Relaxed crystal structures

CsBi3F10 (Fm-3m), relaxed in r2SCAN:
{"group": "Fm-3m", "cell": {"a": 12.109}, "sites": [["Cs", "8c", 0.25, 0.25, 0.25], ["Bi", "24e", 0.2409, 0, 0], ["F", "32f", 0.1108, 0.1108, 0.1108], ["F", "48i", 0.5, 0.336, 0.336]]}

CsPb5F11 (Cm), relaxed in r2SCAN:
{"group": "Cm", "cell": {"a": 7.384, "b": 12.882, "c": 7.358, "beta": 109.2}, "sites": [["Cs", "2a", 0, 0, 0], ["Pb", "4b", -0.0097, 0.3338, -0.0254], ["Pb", "2a", 0.5172, 0, 0.482], ["Pb", "4b", -0.0234, 0.1813, 0.4838], ["F", "2a", 0.8425, 0, 0.5721], ["F", "2a", 0.4204, 0, 0.1246], ["F", "2a", 0.5842, 0, 0.8309], ["F", "4b", 0.8444, 0.1899, 0.1198], ["F", "4b", 0.1151, 0.1849, 0.8298], ["F", "4b", 0.1176, 0.3317, 0.3764], ["F", "4b", 0.8596, 0.3285, 0.5858]]}

CsBa2Pb3F11 (Cm), relaxed in r2SCAN:
{"group": "Cm", "cell": {"a": 7.579, "b": 13.216, "c": 7.443, "beta": 109.67}, "sites": [["Cs", "2a", 0, 0, 0], ["Ba", "4b", 0.9908, 0.3346, 0.9844], ["Pb", "2a", 0.5314, 0, 0.4921], ["Pb", "4b", 0.9772, 0.1847, 0.4915], ["F", "2a", 0.8488, 0, 0.5686], ["F", "2a", 0.4122, 0, 0.1395], ["F", "2a", 0.5937, 0, 0.8379], ["F", "4b", 0.8589, 0.1843, 0.1374], ["F", "4b", 0.1185, 0.1816, 0.8374], ["F", "4b", 0.1236, 0.3324, 0.3907], ["F", "4b", 0.8598, 0.3294, 0.5861]]}

CsBa3Pb2F11 (Cm), relaxed in r2SCAN:
{"group": "Cm", "cell": {"a": 7.645, "b": 13.233, "c": 7.517, "beta": 109.98}, "sites": [["Cs", "2a", 0, 0, 0], ["Ba", "4b", 0.9929, 0.3336, 0.9995], ["Ba", "2a", 0.5365, 0, 0.5115], ["Pb", "4b", 0.9805, 0.1835, 0.501], ["F", "2a", 0.8907, 0, 0.5731], ["F", "2a", 0.4001, 0, 0.1487], ["F", "2a", 0.5954, 0, 0.8688], ["F", "4b", 0.8641, 0.1814, 0.1494], ["F", "4b", 0.1226, 0.1849, 0.8479], ["F", "4b", 0.1373, 0.3273, 0.3956], ["F", "4b", 0.8693, 0.3358, 0.5958]]}

CsSr2Pb3F11 (Cm), relaxed in r2SCAN:
{"group": "Cm", "cell": {"a": 7.354, "b": 12.822, "c": 7.242, "beta": 109.51}, "sites": [["Cs", "2a", 0, 0, 0], ["Sr", "4b", 0.9894, 0.3337, 0.9713], ["Pb", "2a", 0.5145, 0, 0.4761], ["Pb", "4b", 0.9792, 0.18, 0.4794], ["F", "2a", 0.8408, 0, 0.5659], ["F", "2a", 0.4178, 0, 0.1119], ["F", "2a", 0.5829, 0, 0.8276], ["F", "4b", 0.8473, 0.1895, 0.1137], ["F", "4b", 0.1231, 0.183, 0.8317], ["F", "4b", 0.116, 0.3319, 0.3645], ["F", "4b", 0.8649, 0.3272, 0.5883]]}

CsPb4LaF12 (C2/m), relaxed in r2SCAN:
{"group": "C2/m", "cell": {"a": 7.271, "b": 12.747, "c": 7.407, "beta": 107.53}, "sites": [["Cs", "2a", 0, 0, 0], ["La", "2d", 0.5, 0, 0.5], ["Pb", "4g", 0, 0.3302, 0], ["Pb", "4h", 0, 0.1702, 0.5], ["F", "4i", 0.1546, 0, 0.4103], ["F", "4i", 0.4205, 0, 0.1612], ["F", "8j", 0.8644, 0.1897, 0.147], ["F", "8j", 0.1232, 0.3367, 0.3914]]}

CsPb4LaF12 (Cmmm), relaxed in r2SCAN:
{"group": "Cmmm", "cell": {"a": 5.956, "b": 17.501, "c": 6.262}, "sites": [["Cs", "2a", 0, 0, 0], ["La", "2c", 0.5, 0, 0.5], ["Pb", "4i", 0, 0.3292, 0], ["Pb", "4j", 0, 0.1652, 0.5], ["F", "16r", 0.2691, 0.0868, 0.2872], ["F", "8m", 0.25, 0.25, 0.2286]]}

KPb4LaF12 (Cmmm), relaxed in r2SCAN:
{"group": "Cmmm", "cell": {"a": 5.928, "b": 17.58, "c": 5.942}, "sites": [["K", "2a", 0, 0, 0], ["La", "2c", 0.5, 0, 0.5], ["Pb", "4i", 0, 0.3339, 0], ["Pb", "4j", 0, 0.1659, 0.5], ["F", "16r", 0.2654, 0.0826, 0.2668], ["F", "8m", 0.25, 0.25, 0.2476]]}

KPb4LaF12 (C2/m), relaxed in r2SCAN:
{"group": "C2/m", "cell": {"a": 7.231, "b": 12.59, "c": 7.25, "beta": 108.94}, "sites": [["K", "2a", 0, 0, 0], ["La", "2d", 0.5, 0, 0.5], ["Pb", "4g", 0, 0.3293, 0], ["Pb", "4h", 0, 0.1647, 0.5], ["F", "4i", 0.1454, 0, 0.3964], ["F", "4i", 0.3965, 0, 0.1512], ["F", "8j", 0.8722, 0.1762, 0.136], ["F", "8j", 0.1226, 0.3381, 0.387]]}

CsPb4LaF12 (C2), relaxed in r2SCAN:
{"group": "C2", "cell": {"a": 7.393, "b": 12.727, "c": 7.334, "beta": 109.35}, "sites": [["Cs", "2a", 0, 0, 0], ["La", "2a", 0, 0.3336, 0], ["Pb", "2a", 0, 0.6675, 0], ["Pb", "2b", 0, 0.5037, 0.5], ["Pb", "2b", 0, 0.1658, 0.5], ["Pb", "2b", 0, 0.8339, 0.5], ["F", "4c", 0.1454, 0.0014, 0.4181], ["F", "4c", 0.117, 0.3313, 0.3609], ["F", "4c", 0.1213, 0.6716, 0.3728], ["F", "4c", 0.4147, 0.9941, 0.1338], ["F", "4c", 0.3467, 0.3198, 0.1336], ["F", "4c", 0.3682, 0.6882, 0.1325]]}

CsPb4LaF12 (C2), relaxed in r2SCAN:
{"group": "C2", "cell": {"a": 7.343, "b": 12.64, "c": 7.483, "beta": 109.57}, "sites": [["Cs", "2a", 0, 0, 0], ["La", "2b", 0, 0.1746, 0.5], ["Pb", "2a", 0, 0.3407, 0], ["Pb", "2a", 0, 0.6703, 0], ["Pb", "2b", 0, 0.5064, 0.5], ["Pb", "2b", 0, 0.8358, 0.5], ["F", "4c", 0.136, 0.0161, 0.4113], ["F", "4c", 0.1207, 0.3338, 0.39], ["F", "4c", 0.1399, 0.6784, 0.3921], ["F", "4c", 0.4244, 0.0039, 0.147], ["F", "4c", 0.3572, 0.3144, 0.1469], ["F", "4c", 0.3676, 0.6847, 0.1601]]}
